Relaxed surfaces of CuVO3 (C2/c)

Miller indices refer to the conventional cell with roughly a = 10.0 Å, b = 8.4 Å, c = 5.8 Å, beta = 110.5°. A slab's termination, or an adsorbate's site, needn't be the most stable one. Unless it was free, the lattice is the bulk crystal's, which may come from another functional.

A (110) slab (8 Cu, 24 O and 8 V atoms), relaxed in r2SCAN+U with the first 20 atoms held:
40
Lattice="5.9849 0 0 1.6125 6.3619 0 0 0 27.0723" pbc="T T F"
O 3.948 3.956 11.079
V 2.293 4.735 11.12
O 3.966 0.098 11.207
O 0.956 3.557 11.547
Cu 1.496 1.576 11.69
O 2.356 6.108 12.111
V 5.285 3.72 12.309
Cu 4.489 0.411 13.055
O 5.011 2.284 13.073
O 5.349 4.915 13.51
O 2.249 1.447 13.563
O 2.586 4.077 14
Cu 3.109 5.951 14.018
V 2.312 2.642 14.763
O 5.241 0.254 14.961
Cu 6.101 4.786 15.383
O 6.642 2.805 15.525
O 3.631 6.263 15.865
V 5.304 1.627 15.952
O 3.649 2.406 15.993
O 0.686 0.298 7.366
O 1.15 3.051 7.627
Cu 1.778 4.83 7.635
V 0.73 1.607 8.383
O 5.153 5.55 8.731
O 4.996 1.803 9.079
Cu 4.926 3.736 9.05
O 1.994 5.241 9.601
V 3.672 0.575 9.65
O 2.019 1.373 9.677
O 5.582 4.991 17.397
V 3.925 5.782 17.422
O 5.604 1.12 17.472
Cu 2.663 2.62 18.02
O 2.604 4.555 17.997
O 2.436 0.806 18.342
V 6.871 4.766 18.693
Cu 5.817 1.543 19.437
O 6.442 3.325 19.45
O 6.912 6.077 19.709

A (110) slab (8 Cu, 24 O and 8 V atoms), relaxed in r2SCAN+U with the first 20 atoms held:
40
Lattice="5.9849 0 0 1.6125 6.3619 0 0 0 27.0723" pbc="T T F"
O 3.948 3.956 9.828
V 2.293 4.735 9.869
O 3.966 0.098 9.956
O 0.956 3.557 10.296
Cu 1.496 1.576 10.438
O 2.356 6.108 10.86
V 5.285 3.72 11.058
Cu 4.489 0.411 11.804
O 5.011 2.284 11.821
O 2.249 1.447 12.312
O 5.349 4.915 12.258
O 2.586 4.077 12.748
Cu 3.109 5.951 12.766
V 2.312 2.642 13.512
O 5.241 0.254 13.71
Cu 6.101 4.786 14.132
O 6.642 2.805 14.274
O 3.631 6.263 14.614
V 5.304 1.627 14.701
O 3.649 2.406 14.742
O 0.56 0.303 6.079
O 1.08 3.018 6.326
Cu 1.589 4.841 6.45
V 0.675 1.592 7.111
O 5.216 5.556 7.463
O 4.957 1.808 7.842
Cu 4.882 3.761 7.899
O 2.013 5.23 8.341
V 3.655 0.58 8.399
O 1.996 1.352 8.39
O 5.584 1.132 16.229
O 5.602 5.01 16.18
V 3.943 5.782 16.17
Cu 2.715 2.602 16.671
O 2.64 4.554 16.728
O 2.382 0.806 17.107
V 6.923 4.771 17.459
Cu 6.009 1.522 18.12
O 6.518 3.345 18.245
O 7.038 6.06 18.491

A (110) slab with CO added as an adsorbate (1 C, 8 Cu, 25 O and 8 V atoms), relaxed in r2SCAN+U with the first 10 atoms held:
42
Lattice="5.9849 0 0 1.6125 6.3619 0 0 0 27.0723" pbc="T T F"
O 0.56 0.303 6.08
O 1.08 3.018 6.327
Cu 1.589 4.841 6.451
V 0.675 1.592 7.112
O 5.216 5.556 7.464
O 4.957 1.808 7.843
Cu 4.882 3.761 7.9
O 2.013 5.23 8.342
V 3.655 0.58 8.401
O 1.996 1.352 8.391
O 3.898 3.912 9.852
V 2.262 4.722 9.877
O 3.953 0.176 9.965
O 6.857 3.545 10.254
Cu 1.118 1.608 10.413
O 2.424 6.132 10.817
V 5.218 3.697 11.075
O 4.965 2.256 11.847
Cu 4.14 0.501 11.958
O 5.237 4.935 12.229
O 2.194 1.358 12.525
O 2.402 4.043 12.6
Cu 3.103 5.868 12.714
V 2.15 2.703 13.538
O 4.911 0.35 13.952
Cu 6.189 4.837 14.18
O 6.471 2.883 14.298
O 3.255 5.876 14.668
V 5.086 1.782 14.843
O 3.461 2.586 14.77
O 5.31 4.864 16.183
V 3.647 5.574 16.23
O 5.375 1.435 16.412
Cu 2.361 2.514 16.874
O 2.329 4.417 16.932
O 2.159 0.69 17.009
V 6.546 4.706 17.532
Cu 6.034 1.402 18.402
O 6.046 3.408 18.415
O 6.533 6.054 18.455
C 1.18 1.057 19.805
O 1.811 0.891 20.73

A (110) slab with CO added as an adsorbate (1 C, 8 Cu, 25 O and 8 V atoms), relaxed in r2SCAN+U with the first 10 atoms held:
42
Lattice="5.9849 0 0 1.6125 6.3619 0 0 0 27.0723" pbc="T T F"
O 0.56 0.303 6.08
O 1.08 3.018 6.327
Cu 1.589 4.841 6.451
V 0.675 1.592 7.112
O 5.216 5.556 7.464
O 4.957 1.808 7.843
Cu 4.882 3.761 7.9
O 2.013 5.23 8.342
V 3.655 0.58 8.401
O 1.996 1.352 8.391
O 3.953 3.927 9.852
V 2.294 4.684 9.866
O 3.931 0.177 9.967
O 0.964 3.468 10.253
Cu 1.501 1.471 10.441
O 2.275 6.057 10.861
V 5.307 3.659 11.039
Cu 4.686 0.336 11.81
O 5.017 2.248 11.846
O 5.499 4.894 12.173
O 2.11 1.383 12.405
O 2.632 4.039 12.726
Cu 3.006 5.937 12.973
V 2.299 2.634 13.527
O 5.516 0.258 13.767
Cu 5.65 4.537 14.132
O 6.633 2.851 14.328
O 3.671 2.277 14.619
O 4.192 5.666 14.655
V 5.328 1.615 14.752
O 5.544 1.142 16.321
V 4.064 5.31 16.308
O 2.516 4.451 16.58
O 5.522 4.367 16.85
O 2.426 0.358 17.16
V 1.112 4.348 17.687
Cu 5.13 1.139 18.188
Cu 2.839 1.829 18.266
O 1.263 2.881 18.514
O 7.156 5.662 18.693
C 4.266 2.322 19.363
O 4.531 2.952 20.289

A (110) slab (8 Cu, 24 O and 8 V atoms), relaxed in r2SCAN+U with the first 10 atoms held:
40
Lattice="5.9849 0 0 1.6125 6.3619 0 0 0 27.0723" pbc="T T F"
O 0.56 0.303 6.08
O 1.08 3.018 6.327
Cu 1.589 4.841 6.451
V 0.675 1.592 7.112
O 5.216 5.556 7.464
O 4.957 1.808 7.843
Cu 4.882 3.761 7.9
O 2.013 5.23 8.342
V 3.655 0.58 8.401
O 1.996 1.352 8.391
O 3.964 3.948 9.865
V 2.295 4.7 9.873
O 3.924 0.187 9.969
O 0.952 3.492 10.27
Cu 1.519 1.479 10.433
O 2.245 6.092 10.83
V 5.306 3.696 11.07
Cu 4.767 0.352 11.782
O 5.049 2.278 11.891
O 5.536 4.939 12.192
O 2.173 1.368 12.364
O 2.75 4.076 12.607
Cu 3.097 5.95 13.072
V 2.391 2.676 13.419
O 5.621 0.286 13.79
O 0.753 2.941 14.198
Cu 5.732 4.606 14.158
O 3.722 2.322 14.542
V 5.41 1.733 14.638
O 4.235 5.536 14.848
O 5.633 1.468 16.254
V 4.326 5.11 16.498
O 5.845 4.246 16.94
O 2.815 4.314 17.012
O 2.845 0.149 17.387
Cu 5.611 0.587 17.794
V 1.301 4.239 17.993
Cu 1.985 1.461 18.202
O 1.268 2.89 18.991
O 7.227 5.593 18.976

A (110) slab with H2O added as an adsorbate (8 Cu, 2 H, 25 O and 8 V atoms), relaxed in r2SCAN+U with the first 10 atoms held:
43
Lattice="5.9849 0 0 1.6125 6.3619 0 0 0 27.0723" pbc="T T F"
O 0.56 0.303 6.08
O 1.08 3.018 6.327
Cu 1.589 4.841 6.451
V 0.675 1.592 7.112
O 5.216 5.556 7.464
O 4.957 1.808 7.843
Cu 4.882 3.761 7.9
O 2.013 5.23 8.342
V 3.655 0.58 8.401
O 1.996 1.352 8.391
O 3.908 3.895 9.83
V 2.254 4.68 9.868
O 3.958 0.176 9.961
O 0.889 3.498 10.248
Cu 1.488 1.494 10.393
O 2.295 6.06 10.857
V 5.239 3.655 11.047
Cu 4.68 0.332 11.862
O 5.015 2.239 11.866
O 5.37 4.922 12.165
O 2.153 1.364 12.344
O 2.579 4.03 12.577
Cu 3.44 5.8 12.693
V 2.236 2.652 13.431
O 5.205 0.248 13.895
Cu 6.491 4.769 14.092
O 6.593 2.859 14.262
V 5.203 1.728 14.742
O 3.527 2.418 14.657
O 3.794 5.733 14.653
O 5.396 1.434 16.33
V 3.993 5.464 16.256
O 5.654 4.778 16.456
Cu 2.622 2.393 16.795
O 2.651 4.318 16.865
O 2.311 0.577 17.05
V 6.984 4.59 17.661
Cu 5.86 1.496 18.322
O 6.64 3.223 18.574
O 7.108 5.981 18.563
H 3.219 1.182 19.036
O 3.752 1.989 19.042
H 3.393 2.553 19.736

A (110) slab with H2O added as an adsorbate (8 Cu, 2 H, 25 O and 8 V atoms), relaxed in r2SCAN+U with the first 10 atoms held:
43
Lattice="5.9849 0 0 1.6125 6.3619 0 0 0 27.0723" pbc="T T F"
O 0.56 0.303 6.08
O 1.08 3.018 6.327
Cu 1.589 4.841 6.451
V 0.675 1.592 7.112
O 5.216 5.556 7.464
O 4.957 1.808 7.843
Cu 4.882 3.761 7.9
O 2.013 5.23 8.342
V 3.655 0.58 8.401
O 1.996 1.352 8.391
O 3.94 3.946 9.813
V 2.273 4.711 9.88
O 3.931 0.175 9.967
O 0.9 3.535 10.276
Cu 1.544 1.484 10.431
O 2.239 6.114 10.818
V 5.248 3.728 11.06
Cu 4.828 0.357 11.756
O 5.037 2.301 11.855
O 5.406 4.965 12.22
O 2.295 1.301 12.333
O 2.752 4.016 12.401
Cu 3.662 5.795 13.029
V 2.458 2.663 13.322
O 5.371 0.309 13.745
Cu 6.776 4.824 13.95
O 0.836 2.918 14.144
O 3.763 2.469 14.53
V 5.444 1.757 14.638
O 3.26 5.509 14.929
O 5.808 1.365 16.172
O 3.237 0.497 16.437
Cu 2.796 2.317 16.506
O 5.181 4.228 16.503
V 3.755 5.261 16.481
O 2.247 4.031 16.906
H 4.012 0.331 17.007
V 6.597 4.162 17.687
O 3.19 6.065 18.12
Cu 5.974 0.981 18.347
O 6.517 5.679 18.406
H 2.328 0.199 18.468
O 6.331 2.832 18.657

A (110) slab with H2O added as an adsorbate (8 Cu, 2 H, 25 O and 8 V atoms), relaxed in r2SCAN+U with the first 10 atoms held:
43
Lattice="5.9849 0 0 1.6125 6.3619 0 0 0 27.0723" pbc="T T F"
O 0.56 0.303 6.08
O 1.08 3.018 6.327
Cu 1.589 4.841 6.451
V 0.675 1.592 7.112
O 5.216 5.556 7.464
O 4.957 1.808 7.843
Cu 4.882 3.761 7.9
O 2.013 5.23 8.342
V 3.655 0.58 8.401
O 1.996 1.352 8.391
O 3.935 3.953 9.864
V 2.271 4.713 9.881
O 3.95 0.178 9.964
O 6.878 3.537 10.267
Cu 1.446 1.556 10.363
O 2.277 6.126 10.832
V 5.257 3.717 11.102
Cu 4.701 0.378 11.774
O 5.018 2.301 11.938
O 5.429 4.956 12.231
O 2.209 1.411 12.265
O 2.686 4.07 12.474
Cu 3.287 5.911 12.749
V 2.354 2.698 13.345
O 5.385 0.278 13.787
O 6.721 2.917 14.176
Cu 6.411 4.851 14.174
V 5.337 1.77 14.612
O 3.643 2.454 14.591
O 3.866 5.889 14.613
O 5.555 1.471 16.201
V 4.12 5.583 16.207
O 5.795 4.889 16.335
Cu 2.845 2.469 16.591
O 2.809 4.41 16.787
O 2.425 0.68 17.038
V 7.134 4.671 17.565
Cu 6.073 1.553 18.119
O 6.779 3.31 18.47
O 7.277 6.04 18.488
H 3.384 1.359 18.808
O 3.971 2.129 18.84
H 3.654 2.691 19.554

A (110) slab (8 Cu, 24 O and 8 V atoms), relaxed in r2SCAN+U with the first 10 atoms held:
40
Lattice="5.9849 0 0 1.6125 6.3619 0 0 0 27.0723" pbc="T T F"
O 0.56 0.303 6.08
O 1.08 3.018 6.327
Cu 1.589 4.841 6.451
V 0.675 1.592 7.112
O 5.216 5.556 7.464
O 4.957 1.808 7.843
Cu 4.882 3.761 7.9
O 2.013 5.23 8.342
V 3.655 0.58 8.401
O 1.996 1.352 8.391
O 3.935 3.959 9.865
V 2.269 4.716 9.883
O 3.946 0.179 9.964
O 6.872 3.541 10.264
Cu 1.45 1.556 10.357
O 2.263 6.133 10.826
V 5.256 3.723 11.104
Cu 4.725 0.382 11.772
O 5.022 2.305 11.94
O 5.442 4.963 12.233
O 2.194 1.411 12.257
O 2.682 4.079 12.45
Cu 3.308 5.908 12.761
V 2.34 2.709 13.325
O 5.408 0.293 13.812
O 6.721 2.929 14.179
Cu 6.429 4.866 14.182
V 5.325 1.796 14.61
O 3.627 2.457 14.554
O 3.906 5.843 14.622
O 5.482 1.544 16.22
V 4.174 5.557 16.218
O 5.866 4.912 16.326
Cu 2.866 2.422 16.615
O 2.9 4.345 16.799
O 2.408 0.666 17.035
V 1.22 4.643 17.553
Cu 0.406 1.455 17.989
O 6.809 3.282 18.432
O 7.412 6.019 18.445
